Relaxed structures: Pm-3m HfRu(100) on P42/mnm SnO2(110)

2 cells of HfRu(100) on 1 of SnO2(110), with [010] along [001]; the film is strained by +4.4% and −0.4% in the plane and −0.8% along its normal. The learned potential PET-MAD placed the film on the substrate, for up to three pairs of terminations. DFT then relaxed up to 6 Å on each side of the interface, with the rest of the substrate held and the rest of the film rigid, and the same atoms of each slab alone.

The interface (8 Hf, 24 O, 8 Ru and 12 Sn atoms), relaxed in r2SCAN+rVV10:
52
Lattice="3.2048 0 0 0 6.7203 0 0 0 46.08" pbc="T T F"
O 3.204 0 7.023
O 1.602 2.111 8.197
O 1.602 4.6 8.194
Sn 1.602 6.716 8.189
Sn 3.204 3.356 8.459
O 0.001 6.716 9.636
O 3.204 3.359 10.452
O 1.603 1.313 11.73
O 1.602 5.403 11.731
Sn 0 6.718 11.683
Sn 1.602 3.358 11.772
O 0 3.36 13.029
O 0 0 13.777
Sn 1.602 0 15.083
O 1.602 2.054 15.083
Sn 0 3.36 15.083
O 1.602 4.666 15.083
O 0 0 16.389
O 0 3.36 17.137
Sn 0 0 18.443
O 1.602 1.306 18.443
Sn 1.602 3.36 18.443
O 1.602 5.414 18.443
O 0 3.36 19.749
O 0 0 20.497
Sn 1.602 0.041 21.785
O 1.601 2.105 21.787
Sn 3.204 3.373 21.811
O 1.602 4.69 21.916
O 0 0.228 23.066
O 0 3.148 24.002
O 1.602 5.537 24.686
Sn 0 0.06 25.12
Sn 1.602 3.633 25.205
O 0 4.206 26.546
O 1.602 2.134 26.555
Hf 3.204 2.164 27.933
Hf 3.204 5.39 28.227
Ru 1.602 0.444 29.661
Ru 1.602 3.816 29.728
Hf 3.204 2.116 31.288
Hf 3.204 5.503 31.37
Ru 1.602 0.462 32.89
Ru 1.602 3.804 32.895
Hf 3.204 2.134 34.532
Hf 3.204 5.494 34.532
Ru 1.603 0.453 36.055
Ru 1.603 3.813 36.055
Hf 0.001 2.13 37.763
Hf 0.001 5.49 37.763
Ru 1.602 0.45 39.027
Ru 1.602 3.81 39.027

The slab of P42/mnm SnO2(110) alone (24 O and 12 Sn atoms), relaxed in r2SCAN+rVV10:
36
Lattice="3.2048 0 0 0 6.7203 0 0 0 33.6" pbc="T T F"
O 3.204 0 7.061
O 1.602 2.111 8.234
O 1.602 4.6 8.231
Sn 1.602 6.716 8.226
Sn 3.204 3.356 8.497
O 0.001 6.716 9.674
O 3.204 3.359 10.49
Sn 0 6.718 11.72
O 1.603 1.313 11.767
Sn 1.602 3.358 11.809
O 1.602 5.403 11.768
O 0 3.36 13.066
O 0 0 13.814
Sn 1.602 0 15.12
O 1.602 2.054 15.12
Sn 0 3.36 15.12
O 1.602 4.666 15.12
O 0 0 16.426
O 0 3.36 17.174
Sn 0 0 18.48
O 1.602 1.306 18.48
Sn 1.602 3.36 18.48
O 1.602 5.414 18.48
O 0 3.36 19.787
O 0 0 20.534
Sn 1.602 0 21.791
O 1.602 2.043 21.832
O 1.602 4.678 21.831
Sn 0 3.361 21.884
O 0 0 23.113
O 0.001 3.362 23.922
Sn 0.001 0.002 25.099
O 1.603 1.248 25.348
Sn 1.603 3.362 25.376
O 1.603 5.475 25.351
O 0.001 3.361 26.54

The strained slab of Pm-3m HfRu(100) alone (8 Hf and 8 Ru atoms), relaxed in r2SCAN+rVV10:
16
Lattice="3.2048 0 0 0 6.7203 0 0 0 24" pbc="T T F"
Hf 0.002 2.179 6.686
Hf 0 5.539 6.685
Ru 1.675 0.496 8.098
Ru 1.527 3.858 8.099
Hf 3.202 2.177 9.798
Hf 3.201 5.537 9.797
Ru 1.597 0.497 11.328
Ru 1.601 3.856 11.328
Hf 3.201 2.177 12.974
Hf 3.201 5.537 12.974
Ru 1.6 0.495 14.497
Ru 1.6 3.856 14.497
Hf 3.203 2.173 16.206
Hf 3.203 5.533 16.206
Ru 1.599 0.493 17.47
Ru 1.599 3.853 17.47
